Relaxed structures from a DFT study of Hhfac adsorbed on Ir(111)

They can include metastable forms and reference structures, such as a clean host or a free molecule. Learned potentials proposed many of the starting structures, and made any amorphous part.

A slab (C5F6H2Ir150O2), relaxed in rev-vdW-DF2 with the first 100 atoms held:
165
Lattice="13.643 0 0 -6.8215 11.8152 0 0 0 30" pbc="T T F"
Ir 1.364 0.788 6
Ir 4.093 0.788 6
Ir 6.821 0.788 6
Ir 9.55 0.788 6
Ir 12.279 0.788 6
Ir 0 3.151 6
Ir 2.729 3.151 6
Ir 5.457 3.151 6
Ir 8.186 3.151 6
Ir 10.914 3.151 6
Ir -1.364 5.514 6
Ir 1.364 5.514 6
Ir 4.093 5.514 6
Ir 6.822 5.514 6
Ir 9.55 5.514 6
Ir -2.729 7.877 6
Ir 0 7.877 6
Ir 2.729 7.877 6
Ir 5.457 7.877 6
Ir 8.186 7.877 6
Ir -4.093 10.24 6
Ir -1.364 10.24 6
Ir 1.364 10.24 6
Ir 4.093 10.24 6
Ir 6.822 10.24 6
Ir 0 0 8.228
Ir 2.729 0 8.228
Ir 5.457 0 8.228
Ir 8.186 0 8.228
Ir 10.914 0 8.228
Ir -1.364 2.363 8.228
Ir 1.364 2.363 8.228
Ir 4.093 2.363 8.228
Ir 6.822 2.363 8.228
Ir 9.55 2.363 8.228
Ir -2.729 4.726 8.228
Ir 0 4.726 8.228
Ir 2.729 4.726 8.228
Ir 5.457 4.726 8.228
Ir 8.186 4.726 8.228
Ir -4.093 7.089 8.228
Ir -1.364 7.089 8.228
Ir 1.364 7.089 8.228
Ir 4.093 7.089 8.228
Ir 6.821 7.089 8.228
Ir -5.457 9.452 8.228
Ir -2.729 9.452 8.228
Ir 0 9.452 8.228
Ir 2.729 9.452 8.228
Ir 5.457 9.452 8.228
Ir 0 1.575 10.456
Ir 2.729 1.575 10.456
Ir 5.457 1.575 10.456
Ir 8.186 1.575 10.456
Ir 10.914 1.575 10.456
Ir -1.364 3.938 10.456
Ir 1.364 3.938 10.456
Ir 4.093 3.938 10.456
Ir 6.822 3.938 10.456
Ir 9.55 3.938 10.456
Ir -2.729 6.301 10.456
Ir 0 6.301 10.456
Ir 2.729 6.301 10.456
Ir 5.457 6.301 10.456
Ir 8.186 6.301 10.456
Ir -4.093 8.665 10.456
Ir -1.364 8.665 10.456
Ir 1.364 8.665 10.456
Ir 4.093 8.665 10.456
Ir 6.821 8.665 10.456
Ir -5.457 11.027 10.456
Ir -2.729 11.027 10.456
Ir 0 11.027 10.456
Ir 2.729 11.027 10.456
Ir 5.457 11.027 10.456
Ir 1.364 0.788 12.684
Ir 4.093 0.788 12.684
Ir 6.821 0.788 12.684
Ir 9.55 0.788 12.684
Ir 12.279 0.788 12.684
Ir 0 3.151 12.684
Ir 2.729 3.151 12.684
Ir 5.457 3.151 12.684
Ir 8.186 3.151 12.684
Ir 10.914 3.151 12.684
Ir -1.364 5.514 12.684
Ir 1.364 5.514 12.684
Ir 4.093 5.514 12.684
Ir 6.822 5.514 12.684
Ir 9.55 5.514 12.684
Ir -2.729 7.877 12.684
Ir 0 7.877 12.684
Ir 2.729 7.877 12.684
Ir 5.457 7.877 12.684
Ir 8.186 7.877 12.684
Ir -4.093 10.24 12.684
Ir -1.364 10.24 12.684
Ir 1.364 10.24 12.684
Ir 4.093 10.24 12.684
Ir 6.822 10.24 12.684
Ir 10.911 0.001 14.892
Ir -1.364 2.362 14.898
Ir 1.368 2.362 14.895
Ir 4.099 2.364 14.902
Ir 6.827 2.368 14.904
Ir 9.549 2.369 14.903
Ir -2.729 4.739 14.915
Ir 0.001 4.723 14.893
Ir 2.736 4.727 14.896
Ir 5.47 4.728 14.901
Ir 8.197 4.742 14.911
Ir -4.081 7.078 14.92
Ir -1.377 7.079 14.921
Ir 1.365 7.089 14.899
Ir 4.102 7.09 14.898
Ir 6.839 7.082 14.912
Ir -5.449 9.447 14.907
Ir -2.741 9.432 14.945
Ir -0.029 9.437 14.945
Ir 2.725 9.452 14.893
Ir 5.459 9.451 14.894
Ir -4.09 11.814 14.896
Ir -1.364 11.812 14.898
Ir 1.36 11.813 14.897
Ir 6.821 11.814 14.891
Ir 0.001 1.575 17.084
Ir 2.731 1.58 17.083
Ir 5.464 1.585 17.089
Ir 8.184 1.571 17.087
Ir 10.914 1.567 17.082
Ir -1.344 3.903 17.07
Ir 1.382 3.928 17.077
Ir 4.098 3.943 17.082
Ir 6.822 3.944 17.09
Ir 9.546 3.898 17.072
Ir 0.058 6.29 17.061
Ir 2.748 6.301 17.082
Ir 5.46 6.296 17.083
Ir -4.152 8.721 17.092
Ir -1.351 8.675 17.139
Ir 1.378 8.666 17.084
Ir 4.079 8.672 17.082
Ir 6.772 8.689 17.06
Ir 0.003 11.042 17.091
Ir 2.728 11.028 17.081
Ir 5.446 11.036 17.079
Ir -5.472 11.063 17.072
Ir -2.72 11.067 17.084
Ir 8.176 6.349 17.213
Ir -2.655 6.226 17.291
O -4.481 8.379 19.09
C 8.851 7.014 19.156
C -3.558 6.185 19.257
C -2.221 6.733 19.317
O -1.964 8.116 19.425
H -2.894 8.525 19.463
H 9.953 5.181 19.672
F 0.06 6.329 19.951
F -1.341 4.651 20.106
C -1.226 5.994 20.211
F 6.735 7.493 20.178
C 7.869 6.776 20.31
F 7.536 5.468 20.421
F -1.468 6.322 21.5
F 8.445 7.144 21.487

A slab (C5F6H2Ir150O2), relaxed in rev-vdW-DF2 with the first 100 atoms held:
165
Lattice="13.643 0 0 -6.8215 11.8152 0 0 0 30" pbc="T T F"
Ir 1.364 0.788 6
Ir 4.093 0.788 6
Ir 6.821 0.788 6
Ir 9.55 0.788 6
Ir 12.279 0.788 6
Ir 0 3.151 6
Ir 2.729 3.151 6
Ir 5.457 3.151 6
Ir 8.186 3.151 6
Ir 10.914 3.151 6
Ir -1.364 5.514 6
Ir 1.364 5.514 6
Ir 4.093 5.514 6
Ir 6.822 5.514 6
Ir 9.55 5.514 6
Ir -2.729 7.877 6
Ir 0 7.877 6
Ir 2.729 7.877 6
Ir 5.457 7.877 6
Ir 8.186 7.877 6
Ir -4.093 10.24 6
Ir -1.364 10.24 6
Ir 1.364 10.24 6
Ir 4.093 10.24 6
Ir 6.822 10.24 6
Ir 0 0 8.228
Ir 2.729 0 8.228
Ir 5.457 0 8.228
Ir 8.186 0 8.228
Ir 10.914 0 8.228
Ir -1.364 2.363 8.228
Ir 1.364 2.363 8.228
Ir 4.093 2.363 8.228
Ir 6.822 2.363 8.228
Ir 9.55 2.363 8.228
Ir -2.729 4.726 8.228
Ir 0 4.726 8.228
Ir 2.729 4.726 8.228
Ir 5.457 4.726 8.228
Ir 8.186 4.726 8.228
Ir -4.093 7.089 8.228
Ir -1.364 7.089 8.228
Ir 1.364 7.089 8.228
Ir 4.093 7.089 8.228
Ir 6.821 7.089 8.228
Ir -5.457 9.452 8.228
Ir -2.729 9.452 8.228
Ir 0 9.452 8.228
Ir 2.729 9.452 8.228
Ir 5.457 9.452 8.228
Ir 0 1.575 10.456
Ir 2.729 1.575 10.456
Ir 5.457 1.575 10.456
Ir 8.186 1.575 10.456
Ir 10.914 1.575 10.456
Ir -1.364 3.938 10.456
Ir 1.364 3.938 10.456
Ir 4.093 3.938 10.456
Ir 6.822 3.938 10.456
Ir 9.55 3.938 10.456
Ir -2.729 6.301 10.456
Ir 0 6.301 10.456
Ir 2.729 6.301 10.456
Ir 5.457 6.301 10.456
Ir 8.186 6.301 10.456
Ir -4.093 8.665 10.456
Ir -1.364 8.665 10.456
Ir 1.364 8.665 10.456
Ir 4.093 8.665 10.456
Ir 6.821 8.665 10.456
Ir -5.457 11.027 10.456
Ir -2.729 11.027 10.456
Ir 0 11.027 10.456
Ir 2.729 11.027 10.456
Ir 5.457 11.027 10.456
Ir 1.364 0.788 12.684
Ir 4.093 0.788 12.684
Ir 6.821 0.788 12.684
Ir 9.55 0.788 12.684
Ir 12.279 0.788 12.684
Ir 0 3.151 12.684
Ir 2.729 3.151 12.684
Ir 5.457 3.151 12.684
Ir 8.186 3.151 12.684
Ir 10.914 3.151 12.684
Ir -1.364 5.514 12.684
Ir 1.364 5.514 12.684
Ir 4.093 5.514 12.684
Ir 6.822 5.514 12.684
Ir 9.55 5.514 12.684
Ir -2.729 7.877 12.684
Ir 0 7.877 12.684
Ir 2.729 7.877 12.684
Ir 5.457 7.877 12.684
Ir 8.186 7.877 12.684
Ir -4.093 10.24 12.684
Ir -1.364 10.24 12.684
Ir 1.364 10.24 12.684
Ir 4.093 10.24 12.684
Ir 6.822 10.24 12.684
Ir 0 -0.001 14.893
Ir -1.361 2.363 14.895
Ir 1.37 2.366 14.896
Ir 4.1 2.367 14.899
Ir 6.822 2.36 14.895
Ir 9.55 2.359 14.89
Ir -2.727 4.726 14.896
Ir 0.007 4.727 14.901
Ir 2.739 4.731 14.901
Ir 5.462 4.741 14.913
Ir 8.185 4.732 14.908
Ir -1.365 7.088 14.898
Ir 1.375 7.087 14.904
Ir 4.114 7.087 14.911
Ir 6.819 7.102 14.92
Ir 9.527 7.084 14.945
Ir -2.756 9.431 14.946
Ir -0.003 9.447 14.897
Ir 2.736 9.446 14.902
Ir 5.471 9.443 14.916
Ir 8.174 9.445 14.92
Ir -4.09 11.813 14.899
Ir -1.365 11.809 14.893
Ir 1.366 11.808 14.892
Ir 4.094 11.813 14.898
Ir 0.001 1.593 17.078
Ir 2.739 1.592 17.083
Ir 5.455 1.558 17.084
Ir 8.189 1.56 17.079
Ir 10.914 1.576 17.084
Ir -1.359 3.938 17.083
Ir 1.37 3.942 17.082
Ir 4.091 3.938 17.088
Ir 6.819 3.879 17.061
Ir 9.572 3.906 17.071
Ir 8.201 6.218 17.093
Ir -2.69 6.291 17.08
Ir 0.011 6.299 17.089
Ir 2.737 6.299 17.087
Ir -4.08 8.67 17.142
Ir -1.351 8.66 17.088
Ir 1.362 8.665 17.087
Ir 4.06 8.675 17.07
Ir -2.719 11.037 17.087
Ir 0.002 11.024 17.082
Ir 2.722 11.029 17.081
Ir -5.439 11.09 17.064
Ir 5.438 11.063 17.072
Ir 5.49 6.272 17.215
Ir 6.797 8.769 17.289
O 7.748 6.112 19.092
C 6.41 6.523 19.157
C 6.31 8.007 19.257
C 7.455 8.889 19.315
O 8.781 8.418 19.417
H 8.664 7.406 19.454
H 5.377 8.397 19.673
F -5.396 11.067 19.948
F 6.094 10.691 20.111
F 5.772 4.451 20.181
C 7.316 10.12 20.211
C 5.715 5.791 20.312
F 4.415 6.154 20.423
F 6.322 6.109 21.488
F 7.484 9.744 21.499

A slab (C5F6H2Ir150O2), relaxed in rev-vdW-DF2 with the first 100 atoms held:
165
Lattice="13.643 0 0 -6.8215 11.8152 0 0 0 30" pbc="T T F"
Ir 1.364 0.788 6
Ir 4.093 0.788 6
Ir 6.821 0.788 6
Ir 9.55 0.788 6
Ir 12.279 0.788 6
Ir 0 3.151 6
Ir 2.729 3.151 6
Ir 5.457 3.151 6
Ir 8.186 3.151 6
Ir 10.914 3.151 6
Ir -1.364 5.514 6
Ir 1.364 5.514 6
Ir 4.093 5.514 6
Ir 6.822 5.514 6
Ir 9.55 5.514 6
Ir -2.729 7.877 6
Ir 0 7.877 6
Ir 2.729 7.877 6
Ir 5.457 7.877 6
Ir 8.186 7.877 6
Ir -4.093 10.24 6
Ir -1.364 10.24 6
Ir 1.364 10.24 6
Ir 4.093 10.24 6
Ir 6.822 10.24 6
Ir 0 0 8.228
Ir 2.729 0 8.228
Ir 5.457 0 8.228
Ir 8.186 0 8.228
Ir 10.914 0 8.228
Ir -1.364 2.363 8.228
Ir 1.364 2.363 8.228
Ir 4.093 2.363 8.228
Ir 6.822 2.363 8.228
Ir 9.55 2.363 8.228
Ir -2.729 4.726 8.228
Ir 0 4.726 8.228
Ir 2.729 4.726 8.228
Ir 5.457 4.726 8.228
Ir 8.186 4.726 8.228
Ir -4.093 7.089 8.228
Ir -1.364 7.089 8.228
Ir 1.364 7.089 8.228
Ir 4.093 7.089 8.228
Ir 6.821 7.089 8.228
Ir -5.457 9.452 8.228
Ir -2.729 9.452 8.228
Ir 0 9.452 8.228
Ir 2.729 9.452 8.228
Ir 5.457 9.452 8.228
Ir 0 1.575 10.456
Ir 2.729 1.575 10.456
Ir 5.457 1.575 10.456
Ir 8.186 1.575 10.456
Ir 10.914 1.575 10.456
Ir -1.364 3.938 10.456
Ir 1.364 3.938 10.456
Ir 4.093 3.938 10.456
Ir 6.822 3.938 10.456
Ir 9.55 3.938 10.456
Ir -2.729 6.301 10.456
Ir 0 6.301 10.456
Ir 2.729 6.301 10.456
Ir 5.457 6.301 10.456
Ir 8.186 6.301 10.456
Ir -4.093 8.665 10.456
Ir -1.364 8.665 10.456
Ir 1.364 8.665 10.456
Ir 4.093 8.665 10.456
Ir 6.821 8.665 10.456
Ir -5.457 11.027 10.456
Ir -2.729 11.027 10.456
Ir 0 11.027 10.456
Ir 2.729 11.027 10.456
Ir 5.457 11.027 10.456
Ir 1.364 0.788 12.684
Ir 4.093 0.788 12.684
Ir 6.821 0.788 12.684
Ir 9.55 0.788 12.684
Ir 12.279 0.788 12.684
Ir 0 3.151 12.684
Ir 2.729 3.151 12.684
Ir 5.457 3.151 12.684
Ir 8.186 3.151 12.684
Ir 10.914 3.151 12.684
Ir -1.364 5.514 12.684
Ir 1.364 5.514 12.684
Ir 4.093 5.514 12.684
Ir 6.822 5.514 12.684
Ir 9.55 5.514 12.684
Ir -2.729 7.877 12.684
Ir 0 7.877 12.684
Ir 2.729 7.877 12.684
Ir 5.457 7.877 12.684
Ir 8.186 7.877 12.684
Ir -4.093 10.24 12.684
Ir -1.364 10.24 12.684
Ir 1.364 10.24 12.684
Ir 4.093 10.24 12.684
Ir 6.822 10.24 12.684
Ir -1.365 2.367 14.905
Ir 1.365 2.363 14.902
Ir 4.094 2.362 14.9
Ir 6.825 2.363 14.902
Ir 9.552 2.366 14.901
Ir -2.73 4.74 14.909
Ir -0.004 4.728 14.901
Ir 2.73 4.726 14.9
Ir 5.464 4.727 14.898
Ir 8.192 4.733 14.911
Ir -1.376 7.082 14.913
Ir 1.362 7.089 14.903
Ir 4.098 7.088 14.902
Ir 6.837 7.082 14.926
Ir 9.549 7.08 14.915
Ir -5.437 9.438 14.94
Ir -2.729 9.444 14.912
Ir 0 9.45 14.898
Ir 2.734 9.45 14.897
Ir 5.469 9.447 14.9
Ir -6.817 11.812 14.899
Ir -4.09 11.812 14.9
Ir -1.36 11.813 14.896
Ir 1.369 11.814 14.896
Ir 4.098 11.813 14.898
Ir -0.002 1.582 17.089
Ir 2.727 1.578 17.085
Ir 5.457 1.573 17.086
Ir 8.188 1.567 17.085
Ir 10.917 1.566 17.085
Ir -1.361 3.941 17.085
Ir 1.365 3.939 17.085
Ir 4.087 3.936 17.083
Ir 6.805 3.916 17.079
Ir 9.559 3.898 17.066
Ir 0.004 6.297 17.084
Ir 2.723 6.3 17.087
Ir 5.434 6.301 17.081
Ir -4.079 8.7 17.116
Ir -1.323 8.681 17.068
Ir 1.374 8.668 17.083
Ir 4.094 8.666 17.085
Ir 6.803 8.675 17.085
Ir -5.469 11.049 17.086
Ir 0.007 11.032 17.084
Ir 2.731 11.027 17.082
Ir 5.458 11.026 17.087
Ir -2.716 11.052 17.081
Ir -2.735 6.326 17.212
Ir 8.153 6.253 17.193
C -3.448 6.802 19.148
O -3.672 8.246 19.185
C 8.857 6.1 19.255
H 8.958 5.035 19.501
H -4.564 8.387 19.713
C 7.8 6.753 20.024
F -1.325 7.129 20.229
F 6.733 4.588 20.256
F 5.453 6.364 20.327
C -2.499 6.474 20.31
O 7.757 7.966 20.298
F -2.245 5.147 20.369
C 6.672 5.884 20.643
F -3.076 6.826 21.495
F 6.805 5.917 21.985

A slab (C5F6H2Ir150O2), relaxed in rev-vdW-DF2 with the first 100 atoms held:
165
Lattice="13.643 0 0 -6.8215 11.8152 0 0 0 30" pbc="T T F"
Ir 1.364 0.788 6
Ir 4.093 0.788 6
Ir 6.821 0.788 6
Ir 9.55 0.788 6
Ir 12.279 0.788 6
Ir 0 3.151 6
Ir 2.729 3.151 6
Ir 5.457 3.151 6
Ir 8.186 3.151 6
Ir 10.914 3.151 6
Ir -1.364 5.514 6
Ir 1.364 5.514 6
Ir 4.093 5.514 6
Ir 6.822 5.514 6
Ir 9.55 5.514 6
Ir -2.729 7.877 6
Ir 0 7.877 6
Ir 2.729 7.877 6
Ir 5.457 7.877 6
Ir 8.186 7.877 6
Ir -4.093 10.24 6
Ir -1.364 10.24 6
Ir 1.364 10.24 6
Ir 4.093 10.24 6
Ir 6.822 10.24 6
Ir 0 0 8.228
Ir 2.729 0 8.228
Ir 5.457 0 8.228
Ir 8.186 0 8.228
Ir 10.914 0 8.228
Ir -1.364 2.363 8.228
Ir 1.364 2.363 8.228
Ir 4.093 2.363 8.228
Ir 6.822 2.363 8.228
Ir 9.55 2.363 8.228
Ir -2.729 4.726 8.228
Ir 0 4.726 8.228
Ir 2.729 4.726 8.228
Ir 5.457 4.726 8.228
Ir 8.186 4.726 8.228
Ir -4.093 7.089 8.228
Ir -1.364 7.089 8.228
Ir 1.364 7.089 8.228
Ir 4.093 7.089 8.228
Ir 6.821 7.089 8.228
Ir -5.457 9.452 8.228
Ir -2.729 9.452 8.228
Ir 0 9.452 8.228
Ir 2.729 9.452 8.228
Ir 5.457 9.452 8.228
Ir 0 1.575 10.456
Ir 2.729 1.575 10.456
Ir 5.457 1.575 10.456
Ir 8.186 1.575 10.456
Ir 10.914 1.575 10.456
Ir -1.364 3.938 10.456
Ir 1.364 3.938 10.456
Ir 4.093 3.938 10.456
Ir 6.822 3.938 10.456
Ir 9.55 3.938 10.456
Ir -2.729 6.301 10.456
Ir 0 6.301 10.456
Ir 2.729 6.301 10.456
Ir 5.457 6.301 10.456
Ir 8.186 6.301 10.456
Ir -4.093 8.665 10.456
Ir -1.364 8.665 10.456
Ir 1.364 8.665 10.456
Ir 4.093 8.665 10.456
Ir 6.821 8.665 10.456
Ir -5.457 11.027 10.456
Ir -2.729 11.027 10.456
Ir 0 11.027 10.456
Ir 2.729 11.027 10.456
Ir 5.457 11.027 10.456
Ir 1.364 0.788 12.684
Ir 4.093 0.788 12.684
Ir 6.821 0.788 12.684
Ir 9.55 0.788 12.684
Ir 12.279 0.788 12.684
Ir 0 3.151 12.684
Ir 2.729 3.151 12.684
Ir 5.457 3.151 12.684
Ir 8.186 3.151 12.684
Ir 10.914 3.151 12.684
Ir -1.364 5.514 12.684
Ir 1.364 5.514 12.684
Ir 4.093 5.514 12.684
Ir 6.822 5.514 12.684
Ir 9.55 5.514 12.684
Ir -2.729 7.877 12.684
Ir 0 7.877 12.684
Ir 2.729 7.877 12.684
Ir 5.457 7.877 12.684
Ir 8.186 7.877 12.684
Ir -4.093 10.24 12.684
Ir -1.364 10.24 12.684
Ir 1.364 10.24 12.684
Ir 4.093 10.24 12.684
Ir 6.822 10.24 12.684
Ir 0 -0.001 14.899
Ir 8.184 0.003 14.901
Ir 10.912 0 14.898
Ir -1.364 2.363 14.901
Ir 1.369 2.361 14.901
Ir 4.1 2.365 14.908
Ir 6.824 2.38 14.912
Ir 9.545 2.366 14.899
Ir 0.004 4.724 14.896
Ir 2.751 4.716 14.94
Ir 5.467 4.734 14.919
Ir 8.173 4.732 14.936
Ir 10.909 4.724 14.905
Ir -1.363 7.086 14.896
Ir 1.374 7.084 14.898
Ir 4.107 7.082 14.924
Ir 6.822 7.078 14.92
Ir 9.538 7.08 14.927
Ir -2.725 9.448 14.891
Ir 0.005 9.448 14.896
Ir 2.732 9.448 14.901
Ir 5.456 9.447 14.891
Ir 8.187 9.446 14.899
Ir -4.091 11.811 14.893
Ir -1.362 11.811 14.886
Ir 5.466 1.528 17.063
Ir -0.002 1.576 17.083
Ir 2.714 1.553 17.082
Ir 8.191 1.57 17.084
Ir 10.915 1.574 17.085
Ir -1.369 3.935 17.088
Ir 1.338 3.938 17.085
Ir 4.051 3.918 17.107
Ir 9.561 3.917 17.085
Ir -2.699 6.302 17.08
Ir 0.002 6.303 17.086
Ir 2.709 6.316 17.084
Ir 8.229 6.303 17.134
Ir -4.078 8.684 17.074
Ir -1.362 8.663 17.081
Ir 1.361 8.666 17.084
Ir 4.08 8.687 17.084
Ir 6.816 8.715 17.064
Ir -5.456 11.03 17.083
Ir -2.729 11.023 17.082
Ir -0.001 11.019 17.079
Ir 2.725 11.032 17.087
Ir 5.452 11.035 17.082
Ir 6.792 3.915 17.209
Ir 5.452 6.339 17.186
C 6.056 4.288 19.15
O 8.04 6.61 19.22
H 4.768 2.748 19.332
O 4.689 3.73 19.255
C 5.77 5.779 19.27
C 6.839 6.677 19.619
H 4.855 5.971 19.843
C 6.836 3.687 20.335
F 8.147 3.973 20.296
F 6.699 2.332 20.358
F 7.341 8.857 20.469
C 6.564 7.78 20.669
F 5.273 8.175 20.657
F 6.352 4.149 21.519
F 6.838 7.283 21.899
